Relaxed surfaces of Sc2SeTe (R-3m)

Miller indices refer to the conventional cell with roughly a = 4.0 Å, c = 19.8 Å. A slab's termination, or an adsorbate's site, needn't be the most stable one. Unless it was free, the lattice is the bulk crystal's, which may come from another functional.

A (10-14) slab (12 Sc, 6 Se and 6 Te atoms), relaxed in r2SCAN:
24
Lattice="4.0013 0 0 0 8.0501 0 0 0 29.3929" pbc="T T F"
Te 2.001 2.046 7.328
Se 2.001 6.078 7.367
Sc 0 4.278 7.786
Sc 0 7.898 7.902
Sc 2.001 6.244 10.132
Sc 2.001 1.801 10.35
Se 0 8.047 10.523
Te 0 4.036 10.561
Sc 0 0.202 13.216
Se 2.001 2.003 13.153
Te 2.001 6.015 13.229
Sc 0 3.79 13.549
Sc 2.001 2.177 15.844
Se 0 3.964 16.24
Sc 2.001 5.764 16.177
Te 0 8.001 16.164
Te 2.001 1.931 18.832
Se 2.001 5.969 18.869
Sc 0 4.165 19.043
Sc 0 7.773 19.261
Sc 2.001 6.119 21.491
Sc 2.001 1.689 21.607
Se 0 7.939 22.026
Te 0 3.921 22.065
